Relaxed surfaces of Ba5Nb16O23F2 (I4/mmm)

Miller indices refer to the conventional cell with roughly a = 4.2 Å, c = 70.8 Å. A slab's termination, or an adsorbate's site, needn't be the most stable one. Unless it was free, the lattice is the bulk crystal's, which may come from another functional.

A (001) slab (5 Ba, 2 F, 16 Nb and 23 O atoms), relaxed in r2SCAN:
46
Lattice="4.2129 0 0 0 4.2129 0 0 0 49.0752" pbc="T T F"
F 0 0 8.08
Ba 2.106 2.106 8.455
O 2.106 0 10.101
O 0 2.106 10.101
Nb 0 0 10.36
Nb 2.106 0 12.271
Nb 0 2.106 12.271
O 2.106 2.106 12.253
Nb 0 0 14.273
O 2.106 0 14.355
O 0 2.106 14.355
O 0 0 16.352
Ba 2.106 2.106 16.368
O 2.106 0 18.335
O 0 2.106 18.335
Nb 0 0 18.432
Nb 2.106 0 20.446
Nb 0 2.106 20.446
O 2.106 2.106 20.445
Nb 0 0 22.463
O 2.106 0 22.554
O 0 2.106 22.554
O 0 0 24.538
Ba 2.106 2.106 24.538
O 2.106 0 26.521
O 0 2.106 26.521
Nb 0 0 26.612
Nb 2.106 0 28.629
Nb 0 2.106 28.629
O 2.106 2.106 28.63
Nb 0 0 30.643
O 2.106 0 30.74
O 0 2.106 30.74
O 0 0 32.723
Ba 2.106 2.106 32.708
O 2.106 0 34.72
O 0 2.106 34.72
Nb 0 0 34.802
Nb 2.106 0 36.804
Nb 0 2.106 36.804
O 2.106 2.106 36.822
Nb 0 0 38.716
O 2.106 0 38.974
O 0 2.106 38.974
Ba 2.106 2.106 40.62
F 0 0 40.995

A (101) slab (15 Ba, 6 F, 48 Nb and 69 O atoms), relaxed in r2SCAN with the first 49 atoms held:
138
Lattice="4.2129 0 0 -2.1064 35.4299 0 0 0 28.2856" pbc="T T F"
F 2.106 18.321 11.975
O 0 20.516 12.105
Nb 2.106 20.781 12.121
Nb 0 22.685 12.235
Nb 2.106 24.679 12.353
O 0 24.763 12.358
O 2.106 26.757 12.477
O 0 28.736 12.595
Nb 2.106 28.833 12.601
Nb 0 30.844 12.721
O 0 32.95 12.846
Nb 2.106 32.86 12.841
O 2.106 34.929 12.964
O 2.106 1.478 13.082
Nb 0 1.568 13.087
Nb 2.106 3.584 13.207
Nb 0 5.595 13.327
O 2.106 5.692 13.333
O 0 7.671 13.451
Nb 0 9.749 13.574
O 2.106 9.665 13.569
Nb 2.106 11.743 13.693
Nb 0 13.647 13.806
O 2.106 13.912 13.822
F 0 16.107 13.953
Ba 0 18.817 14.114
O 2.106 20.39 14.208
O 0 22.529 14.336
Nb 2.106 22.56 14.337
O 2.106 24.637 14.461
Ba 0 26.651 14.581
O 2.106 28.611 14.698
O 0 30.72 14.823
Nb 2.106 30.719 14.823
O 2.106 32.825 14.949
Ba 0 34.804 15.067
O 0 1.353 15.184
Nb 0 3.459 15.31
O 2.106 3.458 15.31
O 0 5.566 15.435
Ba 2.106 7.527 15.552
O 0 9.54 15.672
Nb 0 11.618 15.796
O 2.106 11.648 15.798
O 0 13.787 15.925
Ba 2.106 15.361 16.019
F 2.106 18.07 16.18
O 0 20.265 16.311
Nb 2.106 20.531 16.327
O 0 20.988 7.638
Nb 2.106 21.148 7.899
O 0 25.076 8.035
Nb 0 23.013 8.119
Nb 2.106 25.009 8.234
O 0 29.062 8.238
O 2.106 27.041 8.408
Nb 2.106 29.078 8.48
O 0 33.186 8.502
Nb 0 31.108 8.603
O 2.106 1.771 8.738
Nb 2.106 33.136 8.725
O 2.106 35.176 8.888
Nb 0 1.79 8.967
O 2.106 5.899 8.976
Nb 2.106 3.822 9.087
Nb 0 5.856 9.21
O 2.106 9.892 9.222
O 0 7.89 9.378
Nb 0 9.935 9.444
O 2.106 14.013 9.358
Nb 2.106 11.927 9.555
Nb 0 13.759 9.578
Ba 0 19.028 9.722
O 2.106 20.707 9.933
Nb 2.106 22.842 10.042
O 0 22.842 10.124
F 0 16.424 10.18
O 2.106 24.922 10.238
Ba 0 26.906 10.342
O 2.106 28.878 10.468
Nb 2.106 30.984 10.548
O 0 30.979 10.605
O 2.106 33.084 10.722
Ba 0 35.059 10.819
O 0 1.602 10.956
Nb 0 3.708 11.033
O 2.106 3.706 11.09
O 0 5.81 11.205
Ba 2.106 7.787 11.31
O 0 9.771 11.441
Nb 0 11.864 11.498
O 2.106 11.838 11.57
Ba 2.106 15.663 11.631
O 0 13.986 11.655
Nb 0 22.427 16.497
O 0 24.527 16.534
Nb 2.106 24.416 16.613
O 2.106 26.504 16.754
O 0 28.486 16.765
Nb 2.106 28.6 16.856
Nb 0 30.592 16.985
O 0 32.708 17.018
Nb 2.106 32.588 17.096
O 2.106 34.674 17.234
O 2.106 1.222 17.253
Nb 0 1.332 17.345
Nb 2.106 3.326 17.471
O 2.106 5.443 17.502
Nb 0 5.319 17.577
O 0 7.411 17.723
O 2.106 9.393 17.75
Nb 0 9.501 17.838
Nb 2.106 11.476 17.97
O 2.106 13.626 18.034
Nb 0 13.379 18.055
F 0 15.71 18.077
O 2.106 20.208 18.33
Nb 2.106 22.355 18.435
Ba 0 18.645 18.618
O 0 22.272 18.557
O 2.106 24.396 18.634
Ba 0 26.427 18.628
O 2.106 28.372 18.846
Nb 2.106 30.479 18.912
O 0 30.468 19.029
O 2.106 32.572 19.097
Ba 0 34.561 19.117
O 0 1.11 19.334
Nb 0 3.21 19.397
O 2.106 3.208 19.516
O 0 5.31 19.581
Ba 2.106 7.254 19.597
F 2.106 17.359 19.77
O 0 9.267 19.852
Nb 0 11.299 19.917
O 2.106 11.393 20.043
O 0 13.486 20.105
Ba 2.106 14.872 20.373

A (103) slab (15 Ba, 6 F, 48 Nb and 69 O atoms), relaxed in r2SCAN with the first 65 atoms held:
138
Lattice="4.2129 0 0 -2.1064 35.9273 0 0 0 30.1443" pbc="T T F"
Ba 2.106 14.654 12.154
O 2.106 27.968 12.393
Nb 0 4.529 12.484
O 2.106 4.625 12.501
F 2.106 17.326 12.631
O 0 30.047 12.764
Nb 2.106 30.047 12.764
O 0 6.577 12.85
O 0 19.491 13.018
Nb 2.106 19.753 13.065
O 2.106 32.123 13.135
O 2.106 8.544 13.202
Nb 0 8.626 13.216
Nb 0 21.63 13.4
Ba 0 34.075 13.484
Nb 2.106 10.593 13.568
O 0 0.099 13.832
Nb 2.106 23.597 13.751
O 0 23.679 13.766
Nb 0 12.47 13.903
O 2.106 12.732 13.95
O 2.106 25.645 14.117
Nb 0 2.176 14.204
O 2.106 2.175 14.203
F 0 14.896 14.337
O 0 27.597 14.466
Nb 2.106 27.693 14.483
O 0 4.254 14.575
Ba 0 17.568 14.814
Nb 0 29.676 14.838
Ba 2.106 6.187 14.92
O 2.106 19.12 15.091
Nb 2.106 31.664 15.193
O 0 31.753 15.209
O 0 8.173 15.275
O 0 21.229 15.468
Nb 2.106 21.259 15.474
Nb 0 10.222 15.641
O 2.106 10.252 15.647
O 2.106 33.704 15.557
O 2.106 23.308 15.84
O 0 35.656 15.906
Nb 2.106 35.744 15.922
O 0 12.361 16.023
Ba 0 25.294 16.194
Nb 2.106 1.805 16.277
Ba 2.106 13.913 16.301
O 2.106 27.227 16.54
Nb 0 3.788 16.631
O 2.106 3.884 16.649
F 2.106 16.585 16.778
O 0 29.306 16.911
Nb 2.106 29.306 16.911
O 0 5.836 16.997
O 0 18.75 17.165
Nb 2.106 19.012 17.212
O 2.106 7.803 17.349
O 2.106 31.382 17.282
Nb 0 7.885 17.363
Nb 0 20.889 17.547
Ba 0 33.334 17.631
Nb 2.106 9.852 17.715
O 0 22.938 17.913
Nb 2.106 22.856 17.899
O 2.106 35.285 17.98
Ba 0 27.125 8.053
O 2.106 28.773 8.273
O 0 20.534 8.646
O 0 30.811 8.617
Nb 2.106 30.835 8.74
Nb 2.106 20.628 8.926
O 2.106 32.875 9.041
Nb 0 22.483 9.345
O 0 24.575 9.524
Ba 0 34.823 9.496
O 2.106 26.424 9.644
O 0 0.854 9.747
Nb 2.106 24.376 9.689
O 2.106 2.934 10.065
Nb 0 2.918 10.188
O 0 28.347 10.343
Nb 2.106 28.51 10.301
O 0 4.991 10.517
Ba 0 18.276 10.533
Nb 0 30.455 10.646
Ba 2.106 6.899 10.934
O 2.106 19.953 10.886
F 0 15.844 11.032
Nb 2.106 32.412 11.007
O 0 32.51 11.102
O 0 8.878 11.198
O 0 22.039 11.319
Nb 2.106 22.042 11.257
O 2.106 34.468 11.352
O 2.106 10.969 11.528
Nb 0 10.888 11.63
Nb 0 0.596 11.731
O 2.106 24.113 11.68
O 2.106 0.464 11.791
O 0 12.991 11.984
Nb 2.106 2.56 12.076
Ba 0 26.074 12.126
Nb 0 11.723 18.091
O 2.106 24.97 18.068
O 2.106 11.944 18.154
Nb 0 1.417 18.415
O 2.106 1.423 18.36
F 0 14.025 18.382
Nb 2.106 26.902 18.499
O 0 3.495 18.747
O 0 26.88 18.71
Nb 0 28.953 18.877
Ba 2.106 5.43 19.096
O 2.106 18.413 19.138
Nb 2.106 30.961 19.227
Ba 0 16.92 19.303
O 0 7.382 19.435
O 0 30.955 19.448
Nb 2.106 20.527 19.486
O 0 20.402 19.557
O 2.106 32.974 19.557
O 2.106 9.424 19.796
O 2.106 22.429 19.798
Nb 0 9.422 19.878
Nb 2.106 34.98 19.958
O 0 34.903 20.165
Nb 2.106 1.048 20.331
O 0 11.522 20.272
F 2.106 15.597 20.297
Ba 2.106 13.125 20.623
Nb 0 3.05 20.696
O 2.106 3.035 20.942
O 0 5.061 21.009
Nb 0 7.052 21.415
O 2.106 6.953 21.602
Nb 2.106 9.005 21.764
Nb 0 10.793 22.236
O 2.106 10.937 22.529

A (102) slab (25 Ba, 10 F, 80 Nb and 115 O atoms), relaxed in r2SCAN with the first 109 atoms held:
230
Lattice="4.2129 0 0 0 71.2345 0 0 0 28.9322" pbc="T T F"
Ba 0 26.511 12.083
O 0 62.109 12.081
O 0 9.365 12.162
O 0 44.983 12.162
Nb 2.106 45.066 12.172
O 2.106 28.461 12.316
O 2.106 64.078 12.316
Nb 0 64.174 12.327
Nb 0 11.432 12.409
O 2.106 11.462 12.412
Nb 0 47.049 12.409
O 0 30.558 12.565
Nb 2.106 30.557 12.565
Nb 2.106 48.943 12.634
Nb 2.106 66.175 12.565
O 0 13.59 12.666
O 0 49.207 12.666
O 2.106 32.652 12.815
Nb 0 68.18 12.804
O 2.106 68.269 12.815
Ba 2.106 15.155 12.852
F 2.106 51.391 12.926
Ba 0 34.621 13.049
O 0 70.238 13.049
F 2.106 17.851 13.173
Ba 2.106 54.086 13.247
O 2.106 0.972 13.284
Nb 0 1.061 13.294
O 2.106 36.589 13.284
O 0 20.034 13.433
O 0 55.651 13.433
Nb 2.106 3.067 13.533
Nb 2.106 20.298 13.465
O 0 38.683 13.533
Nb 2.106 38.684 13.533
Nb 0 22.192 13.69
Nb 0 57.809 13.69
O 2.106 57.779 13.687
Nb 0 5.067 13.772
O 2.106 5.163 13.783
O 2.106 40.781 13.783
Nb 2.106 24.176 13.927
O 0 24.259 13.936
O 0 59.876 13.936
O 0 7.133 14.018
Ba 0 42.731 14.015
O 2.106 26.242 14.173
Ba 2.106 61.879 14.175
O 2.106 9.116 14.254
Nb 0 9.199 14.264
O 2.106 44.734 14.254
O 0 28.211 14.407
Nb 2.106 28.308 14.419
O 0 63.829 14.407
Nb 2.106 11.183 14.5
O 0 46.831 14.504
Nb 2.106 46.8 14.5
Nb 0 13.077 14.726
Nb 0 30.308 14.657
Nb 0 65.925 14.657
O 2.106 65.926 14.657
O 2.106 13.341 14.757
O 2.106 48.958 14.757
Nb 2.106 32.314 14.896
O 0 32.403 14.907
Ba 0 50.523 14.944
O 0 68.02 14.907
F 0 15.524 15.017
O 2.106 34.371 15.141
Ba 2.106 69.989 15.141
Ba 0 18.22 15.338
F 0 53.219 15.265
O 0 0.723 15.376
O 0 36.34 15.376
Nb 2.106 36.429 15.386
O 2.106 19.785 15.525
O 2.106 55.402 15.525
Nb 0 2.818 15.625
O 2.106 2.817 15.625
Nb 0 38.435 15.625
Nb 0 55.666 15.556
O 0 21.912 15.778
Nb 2.106 21.943 15.782
Nb 2.106 57.56 15.782
O 0 4.914 15.875
Nb 2.106 40.435 15.863
O 0 40.532 15.875
O 2.106 24.009 16.028
Nb 0 59.544 16.018
O 2.106 59.627 16.028
Ba 2.106 6.864 16.107
O 2.106 42.501 16.109
O 0 8.867 16.346
Ba 0 26.012 16.267
O 0 44.484 16.346
O 0 61.61 16.264
Nb 2.106 44.567 16.356
O 2.106 27.962 16.499
O 2.106 63.579 16.499
Nb 0 63.676 16.51
Nb 0 10.934 16.592
O 2.106 10.964 16.595
Nb 0 46.551 16.592
O 0 30.06 16.749
Nb 2.106 30.059 16.749
Nb 2.106 65.676 16.749
O 0 13.092 16.849
Nb 2.106 48.445 16.817
O 0 48.709 16.849
Ba 0 27.352 8.042
O 2.106 29.005 8.166
O 0 31.065 8.382
Nb 2.106 31.097 8.504
O 2.106 33.153 8.682
O 0 20.819 8.994
Ba 0 35.128 9.026
Ba 2.106 54.805 8.951
O 2.106 37.093 9.158
Nb 2.106 20.94 9.287
O 0 56.204 9.272
O 0 39.189 9.35
F 2.106 52.289 9.378
Nb 2.106 39.174 9.467
O 2.106 58.296 9.471
Nb 0 22.787 9.605
O 0 24.88 9.611
Nb 0 58.371 9.598
O 2.106 26.744 9.716
O 2.106 41.275 9.664
Nb 2.106 24.677 9.811
O 0 60.399 9.803
Ba 0 43.217 10.001
O 2.106 45.209 10.138
Nb 2.106 28.87 10.207
Ba 2.106 62.402 10.167
O 0 28.714 10.253
O 0 47.318 10.34
O 0 64.326 10.318
Nb 0 30.836 10.429
Nb 2.106 47.226 10.45
Ba 0 50.934 10.451
O 2.106 66.419 10.52
Nb 0 66.41 10.634
Nb 2.106 32.811 10.672
O 2.106 49.368 10.654
O 0 32.916 10.761
O 0 68.502 10.821
O 2.106 34.886 10.897
Ba 0 18.671 11.027
F 0 53.881 11.116
Ba 2.106 70.467 11.118
O 0 36.834 11.225
Nb 2.106 36.961 11.157
O 0 1.214 11.293
O 2.106 20.366 11.282
O 2.106 55.945 11.343
Nb 0 56.196 11.319
Nb 0 38.943 11.384
O 2.106 3.309 11.493
Nb 2.106 58.087 11.539
Nb 0 3.295 11.605
F 0 16.309 11.617
O 0 22.477 11.606
Nb 2.106 22.47 11.553
Nb 2.106 40.921 11.634
O 0 41.031 11.731
O 0 5.391 11.791
O 2.106 24.567 11.829
Nb 0 60.044 11.801
O 2.106 42.999 11.894
O 2.106 60.149 11.878
Ba 2.106 7.363 12.075
F 2.106 17.429 16.936
Nb 0 67.721 16.87
O 2.106 32.151 17.007
F 2.106 50.775 16.965
Ba 2.106 14.783 17.146
O 2.106 67.724 17.134
O 0 69.76 17.07
Ba 0 34.115 17.269
Nb 0 0.557 17.358
O 2.106 36.074 17.486
O 0 55.126 17.541
O 2.106 0.492 17.59
Nb 2.106 2.575 17.603
Nb 2.106 19.879 17.598
O 0 38.169 17.729
Ba 2.106 53.606 17.691
Nb 0 4.596 17.842
O 0 19.631 17.802
Nb 0 21.721 17.772
Nb 2.106 38.161 17.787
O 2.106 57.123 17.825
Nb 0 57.181 17.755
O 0 59.098 17.893
O 0 6.64 18.029
Nb 2.106 23.73 17.996
O 2.106 40.258 17.99
O 2.106 4.597 18.096
O 0 23.736 18.23
O 2.106 25.762 18.206
Ba 0 42.218 18.229
Nb 0 8.657 18.342
O 2.106 44.19 18.449
O 2.106 8.598 18.519
Nb 2.106 27.796 18.482
Nb 2.106 10.667 18.565
O 0 27.733 18.692
Nb 0 29.815 18.731
O 0 46.26 18.689
Nb 2.106 46.255 18.769
F 0 52.402 18.794
Nb 0 12.516 18.854
Nb 2.106 31.839 18.973
O 2.106 48.369 19.027
O 2.106 12.682 19.096
O 0 31.844 19.195
O 2.106 33.869 19.195
Ba 0 49.961 19.294
Nb 2.106 35.9 19.477
O 0 35.837 19.695
Nb 0 37.918 19.72
Nb 2.106 39.937 19.962
O 0 39.938 20.208
O 2.106 41.965 20.153
Nb 2.106 43.98 20.443
O 0 43.891 20.637
Nb 0 45.95 20.678
Nb 2.106 47.757 21.043
O 0 47.921 21.332

A (101) slab (15 Ba, 6 F, 48 Nb and 69 O atoms), relaxed in r2SCAN with the first 51 atoms held:
138
Lattice="4.2129 0 0 -2.1064 35.4299 0 0 0 28.2909" pbc="T T F"
O 2.106 28.862 11.854
O 0 30.97 11.98
Nb 2.106 30.969 11.98
O 2.106 33.075 12.105
Ba 0 35.054 12.223
O 0 1.603 12.341
Nb 0 3.709 12.467
O 2.106 3.708 12.467
O 0 5.817 12.592
Ba 2.106 7.777 12.709
O 0 9.791 12.829
Nb 0 11.868 12.953
O 2.106 11.899 12.954
O 0 14.038 13.082
Ba 2.106 15.611 13.175
F 2.106 18.321 13.337
O 0 20.516 13.468
Nb 2.106 20.781 13.483
Nb 0 22.685 13.597
Nb 2.106 24.679 13.716
O 0 24.763 13.721
O 2.106 26.757 13.839
O 0 28.736 13.957
Nb 2.106 28.833 13.963
Nb 0 30.844 14.083
O 0 32.95 14.208
Nb 2.106 32.86 14.203
O 2.106 34.929 14.326
O 2.106 1.478 14.444
Nb 0 1.568 14.449
Nb 2.106 3.584 14.569
Nb 0 5.595 14.689
O 2.106 5.692 14.695
O 0 7.671 14.813
Nb 0 9.749 14.936
O 2.106 9.665 14.932
Nb 2.106 11.743 15.055
Nb 0 13.647 15.169
O 2.106 13.912 15.184
F 0 16.107 15.315
Ba 0 18.817 15.477
O 2.106 20.39 15.57
O 0 22.529 15.698
Nb 2.106 22.56 15.699
O 2.106 24.637 15.823
Ba 0 26.651 15.943
O 2.106 28.611 16.06
O 0 30.72 16.186
Nb 2.106 30.719 16.185
O 2.106 32.825 16.311
Ba 0 34.804 16.429
O 2.106 33.566 8.013
Ba 0 35.393 8.124
O 0 1.827 8.218
O 2.106 3.934 8.261
Nb 0 3.937 8.384
O 0 6.037 8.44
O 0 10.014 8.643
Ba 2.106 7.981 8.661
O 2.106 12.155 8.704
Ba 2.106 15.588 8.743
Nb 0 12.033 8.82
O 0 14.232 8.885
O 0 20.963 8.989
Nb 2.106 21.228 9.247
O 0 25.06 9.385
Nb 0 23.005 9.473
Nb 2.106 24.987 9.598
O 0 29.027 9.631
F 2.106 18.028 9.686
O 2.106 27.015 9.774
Nb 2.106 33.152 9.786
Nb 2.106 29.062 9.877
O 0 33.148 9.867
Nb 0 31.064 9.995
Nb 0 1.83 10.229
O 2.106 35.16 10.217
O 2.106 1.715 10.281
Nb 2.106 3.828 10.308
Nb 0 5.819 10.435
O 2.106 5.934 10.521
O 0 7.917 10.532
O 2.106 9.891 10.746
Nb 0 10.008 10.674
Nb 2.106 11.986 10.776
Nb 0 13.88 10.92
O 2.106 14.135 10.961
Ba 0 18.961 11.048
F 0 16.209 11.203
O 2.106 20.667 11.276
Nb 2.106 22.808 11.407
O 0 22.851 11.481
O 2.106 24.897 11.598
Ba 0 26.885 11.708
O 0 1.348 16.576
Nb 0 3.453 16.742
O 2.106 3.46 16.686
O 0 5.561 16.818
Ba 2.106 7.536 16.946
O 0 9.531 17.054
Nb 0 11.62 17.243
O 2.106 11.578 17.17
O 0 13.76 17.376
F 2.106 18.218 17.454
Ba 2.106 15.464 17.602
O 0 20.289 17.692
Nb 2.106 20.545 17.734
Nb 0 22.436 17.872
O 0 24.53 17.899
Nb 2.106 24.403 17.955
O 2.106 26.506 18.071
O 0 28.506 18.12
Nb 2.106 28.594 18.167
O 0 32.733 18.328
Nb 2.106 32.728 18.309
Nb 0 30.638 18.39
O 2.106 34.709 18.474
Nb 0 1.332 18.578
Nb 2.106 3.346 18.69
O 2.106 1.273 18.808
Nb 0 5.375 18.804
O 0 7.415 18.883
O 2.106 5.397 19.039
F 0 16.396 18.967
Nb 0 9.445 19.055
Nb 2.106 11.423 19.178
O 2.106 9.369 19.266
Nb 0 13.199 19.405
O 2.106 13.465 19.661
O 2.106 20.196 19.773
Nb 2.106 22.388 19.829
Ba 0 18.834 19.907
O 0 22.279 19.948
O 2.106 24.418 19.995
Ba 0 26.356 19.955
O 2.106 28.274 20.222
Nb 2.106 30.217 20.293
O 0 30.396 20.445
